Relaxed structures from a DFT study of these cases:
- dicarbonyl(cyclopentadienyl)(ethyl)ruthenium adsorbed on bare C54-TiSi2(001)
- the reaction RuCpEt(CO)2 → Ru(C5H5)Et(CO)* + CO* (RuCpEt(CO)2 = dicarbonyl(cyclopentadienyl)(ethyl)ruthenium) on bare C54-TiSi2(001)
- the reaction RuCpEt(CO)2 → C9H9O2Ru* + H* (by C-H scission; RuCpEt(CO)2 = dicarbonyl(cyclopentadienyl)(ethyl)ruthenium) on bare C54-TiSi2(001)
- the reaction RuCpEt(CO)2 → Ru(C5H5)(CO)2* + Et* (RuCpEt(CO)2 = dicarbonyl(cyclopentadienyl)(ethyl)ruthenium) on bare C54-TiSi2(001)

They can include metastable forms and reference structures, such as a clean host or a free molecule. Learned potentials proposed many of the starting structures, and made any amorphous part.

A slab (C9H10O2RuSi64Ti32, net moment 2.2 μB), relaxed in r2SCAN+rVV10 with the first 48 atoms held:
118
Lattice="12.5473 0 0 -1.763 12.492 0 0 0 27.5" pbc="T T F"
Si 4.962 0.254 6
Ti 2.242 0.781 6
Si 12.07 1.307 6
Si 9.447 1.816 6
Ti 6.727 2.342 6
Si 4.008 2.869 6
Si 1.384 3.377 6
Ti 11.212 3.904 6
Si 8.493 4.43 6
Si 5.869 4.939 6
Ti 3.15 5.465 6
Si 0.43 5.992 6
Si 10.354 6.5 6
Ti 7.634 7.027 6
Si 4.915 7.553 6
Si 2.292 8.062 6
Ti -0.428 8.588 6
Si 9.4 9.115 6
Si 6.776 9.623 6
Ti 4.057 10.15 6
Si 1.338 10.676 6
Si -1.286 11.184 6
Ti 8.542 11.711 6
Si 5.822 12.238 6
Ti 0 0 8.127
Si 9.828 0.527 8.127
Si 7.204 1.035 8.127
Ti 4.485 1.562 8.127
Si 1.765 2.088 8.127
Si 11.689 2.596 8.127
Ti 8.97 3.123 8.127
Si 6.25 3.65 8.127
Si 3.627 4.158 8.127
Ti 0.907 4.684 8.127
Si 10.735 5.211 8.127
Si 8.112 5.719 8.127
Ti 5.392 6.246 8.127
Si 2.673 6.773 8.127
Si 0.049 7.281 8.127
Ti 9.877 7.808 8.127
Si 7.158 8.334 8.127
Si 4.534 8.842 8.127
Ti 1.814 9.369 8.127
Si -0.905 9.896 8.127
Si 9.019 10.404 8.127
Ti 6.299 10.93 8.127
Si 3.58 11.457 8.127
Si 0.956 11.965 8.127
Si 9.908 4.144 10.245
Si 1.831 5.722 10.247
Ti 3.596 7.82 10.231
Si 5.365 9.907 10.243
Si 3.569 0.518 10.283
Si 0.924 1.032 10.278
Ti 10.753 1.554 10.302
Si 8.028 2.119 10.259
Si -0.002 3.623 10.265
Ti 7.186 4.706 10.295
Si 4.456 5.248 10.343
Ti 11.659 6.236 10.312
Si 8.944 6.781 10.259
Si 6.303 7.308 10.251
Si 0.878 8.339 10.273
Si 10.814 8.843 10.254
Ti 8.096 9.369 10.302
Si 2.748 10.363 10.272
Ti 0.018 10.903 10.262
Si 9.856 11.452 10.25
Si 7.219 11.953 10.254
Ti 6.26 0.016 10.351
Si 5.383 2.634 10.369
Ti 2.709 3.102 10.376
Ti 8.573 0.805 12.347
Si 2.264 4.619 12.335
Ti 9.496 5.478 12.345
Si 5.075 11.073 12.344
Si 11.266 0.115 12.364
Si 10.252 2.989 12.371
Si 7.768 3.329 12.375
Si -0.331 4.801 12.357
Si 6.794 6.112 12.388
Si 4.086 6.703 12.448
Ti 1.328 7.013 12.391
Si 11.154 7.686 12.379
Si 8.618 7.958 12.409
Ti 5.884 8.624 12.383
Si 3.182 9.063 12.42
Si 0.549 9.542 12.371
Ti 10.324 10.145 12.381
Si 7.641 10.804 12.384
Ti 2.253 11.687 12.419
Si -0.462 12.269 12.353
Si 5.977 1.535 12.513
Ti 0.388 2.285 12.472
Si 3.062 1.674 12.591
Ti 5.035 4.117 12.661
H 6.3 5.259 13.628
C 4.585 0.931 13.717
O 2.962 12.13 14.128
O 0.593 2.326 14.611
C 1.791 2.268 14.693
C 4.893 4.124 14.774
Ru 3.555 2.341 15.039
H 2.971 5.188 15.231
H 6.533 2.699 15.352
C 3.732 4.489 15.549
C 5.615 3.202 15.622
H 0.944 12.322 15.554
C 3.175 0.558 16.216
H 4.165 0.174 16.458
C 4.898 2.972 16.815
C 3.717 3.769 16.78
H 1.349 1.192 17.221
C 2.332 0.778 17.456
H 5.171 2.285 17.601
H 2.965 3.829 17.551
H 0.404 12.319 17.976
H 2.807 1.452 18.172

A slab (C9H10O2RuSi64Ti32), relaxed in r2SCAN+rVV10 with the first 48 atoms held:
118
Lattice="12.5473 0 0 -1.763 12.492 0 0 0 27.5" pbc="T T F"
Si 4.962 0.254 6
Ti 2.242 0.781 6
Si 12.07 1.307 6
Si 9.447 1.816 6
Ti 6.727 2.342 6
Si 4.008 2.869 6
Si 1.384 3.377 6
Ti 11.212 3.904 6
Si 8.493 4.43 6
Si 5.869 4.939 6
Ti 3.15 5.465 6
Si 0.43 5.992 6
Si 10.354 6.5 6
Ti 7.634 7.027 6
Si 4.915 7.553 6
Si 2.292 8.062 6
Ti -0.428 8.588 6
Si 9.4 9.115 6
Si 6.776 9.623 6
Ti 4.057 10.15 6
Si 1.338 10.676 6
Si -1.286 11.184 6
Ti 8.542 11.711 6
Si 5.822 12.238 6
Ti 0 0 8.127
Si 9.828 0.527 8.127
Si 7.204 1.035 8.127
Ti 4.485 1.562 8.127
Si 1.765 2.088 8.127
Si 11.689 2.596 8.127
Ti 8.97 3.123 8.127
Si 6.25 3.65 8.127
Si 3.627 4.158 8.127
Ti 0.907 4.684 8.127
Si 10.735 5.211 8.127
Si 8.112 5.719 8.127
Ti 5.392 6.246 8.127
Si 2.673 6.773 8.127
Si 0.049 7.281 8.127
Ti 9.877 7.808 8.127
Si 7.158 8.334 8.127
Si 4.534 8.842 8.127
Ti 1.814 9.369 8.127
Si -0.905 9.896 8.127
Si 9.019 10.404 8.127
Ti 6.299 10.93 8.127
Si 3.58 11.457 8.127
Si 0.956 11.965 8.127
Ti 11.643 6.261 10.241
Si 6.317 7.302 10.226
Ti 8.083 9.374 10.242
Ti 6.285 0.008 10.314
Si 3.537 0.544 10.271
Si 0.928 1.042 10.319
Ti 10.746 1.55 10.303
Si 8.054 2.1 10.279
Si 5.436 2.588 10.26
Ti 2.722 3.106 10.257
Si -0.035 3.658 10.294
Si 9.888 4.179 10.254
Si 4.455 5.235 10.29
Si 1.796 5.769 10.285
Si 8.94 6.807 10.288
Ti 3.603 7.811 10.341
Si 0.879 8.337 10.338
Si 10.829 8.836 10.269
Si 5.369 9.901 10.255
Si 2.73 10.422 10.253
Ti 0.034 10.932 10.26
Si 9.876 11.422 10.254
Si 7.258 11.925 10.266
Ti 7.194 4.675 10.382
Ti 8.572 0.765 12.338
Si 10.155 2.991 12.322
Si 1.999 4.385 12.291
Si 6.65 6.197 12.302
Si 3.057 9.281 12.348
Si 11.291 0.057 12.362
Si 5.794 1.464 12.412
Ti 4.895 3.902 12.368
Si -0.493 4.937 12.374
Ti 9.431 5.52 12.426
Si 11.184 7.569 12.356
Si 8.561 8.129 12.404
Ti 5.844 8.602 12.365
Si 0.512 9.673 12.433
Ti 10.376 10.128 12.426
Si 7.657 10.657 12.418
Si 5.095 11.093 12.373
Ti 2.293 11.761 12.372
Si -0.382 12.27 12.395
Si 3.138 1.785 12.517
Si 4.13 6.393 12.489
Ti 0.352 2.37 12.572
Ti 1.367 6.968 12.577
Si 7.643 3.244 12.672
C 2.123 2.938 13.728
Ru 3.146 4.98 14.222
O 1.09 2.555 14.434
H 8.564 5.897 14.446
C 7.654 3.898 14.515
H 9.763 4.535 14.577
H 6.692 4.371 14.741
H 0.24 7.894 14.76
C 8.76 4.891 14.87
C 1.112 7.291 14.966
C 4.26 3.801 15.144
H 2.738 8.795 15.065
H 7.719 3.02 15.167
C 2.401 7.782 15.228
H 0.211 5.282 15.446
C 1.077 5.929 15.452
O 4.836 2.978 15.721
H 8.828 5.088 15.943
C 3.167 6.757 15.862
C 2.279 5.663 16.143
H 4.146 6.902 16.296
H 2.438 4.866 16.853
